Relaxed crystal structures

YMg2Be3Si3 (P-6m2), relaxed in r2SCAN:
{"group": "P-6m2", "cell": {"a": 3.854, "c": 11.255}, "sites": [["Y", "1a", 0, 0, 0], ["Mg", "2g", 0, 0, 0.3374], ["Si", "2h", "1/3", "2/3", 0.1769], ["Be", "2i", "2/3", "1/3", 0.176], ["Be", "1d", "1/3", "2/3", 0.5], ["Si", "1f", "2/3", "1/3", 0.5]]}

Y2Mg3ZrSi4 (Amm2), relaxed in r2SCAN:
{"group": "Amm2", "cell": {"a": 4.111, "b": 10.054, "c": 9.718}, "sites": [["Y", "4e", 0.5, 0.1792, 0], ["Zr", "2b", 0.5, 0, 0.3309], ["Mg", "2b", 0.5, 0, 0.6809], ["Mg", "4d", 0, 0.2495, 0.2487], ["Si", "2a", 0, 0, 0.1289], ["Si", "2a", 0, 0, 0.8824], ["Si", "4d", 0, 0.3824, -0.0067]]}

MgNb2Si2 (P4/mbm), no spin, relaxed in r2SCAN:
{"group": "P4/mbm", "cell": {"a": 6.795, "c": 3.47}, "sites": [["Nb", "4h", 0.165, 0.665, 0.5], ["Si", "4g", 0.373, 0.873, 0], ["Mg", "2a", 0, 0, 0]]}

Y3Mg3CuSi2 (P-62m), relaxed in r2SCAN:
{"group": "P-62m", "cell": {"a": 7.19, "c": 4.265}, "sites": [["Y", "3f", 0.5847, 0, 0], ["Mg", "3g", 0.2423, 0, 0.5], ["Si", "2d", "1/3", "2/3", 0.5], ["Cu", "1a", 0, 0, 0]]}

Y3Mg3NiSi2 (P-62m), relaxed in r2SCAN:
{"group": "P-62m", "cell": {"a": 7.198, "c": 4.209}, "sites": [["Y", "3f", 0.5887, 0, 0], ["Mg", "3g", 0.2393, 0, 0.5], ["Si", "2d", "1/3", "2/3", 0.5], ["Ni", "1a", 0, 0, 0]]}

Y3Mg3BeSi2 (P-62m), relaxed in r2SCAN:
{"group": "P-62m", "cell": {"a": 7.14, "c": 4.3}, "sites": [["Y", "3f", 0.5842, 0, 0], ["Mg", "3g", 0.2397, 0, 0.5], ["Si", "2d", "1/3", "2/3", 0.5], ["Be", "1a", 0, 0, 0]]}

Y3Mg2CoSi3 (Amm2), relaxed in r2SCAN:
{"group": "Amm2", "cell": {"a": 4.211, "b": 12.46, "c": 6.734}, "sites": [["Y", "2a", 0, 0, 0.59], ["Y", "4d", 0, 0.2158, 0.2436], ["Mg", "4e", 0.5, 0.1177, 0.9395], ["Co", "2b", 0.5, 0, 0.2844], ["Si", "2a", 0, 0, 0.1089], ["Si", "4e", 0.5, 0.1541, 0.5164]]}

Y3Mg2CoSi3 (Amm2), relaxed in r2SCAN:
{"group": "Amm2", "cell": {"a": 4.134, "b": 12.298, "c": 7.017}, "sites": [["Y", "2a", 0, 0, 0.59], ["Y", "4d", 0, 0.2027, 0.2269], ["Mg", "4e", 0.5, 0.1168, 0.9057], ["Si", "2b", 0.5, 0, 0.2397], ["Co", "2a", 0, 0, 0.0807], ["Si", "4e", 0.5, 0.1642, 0.52]]}
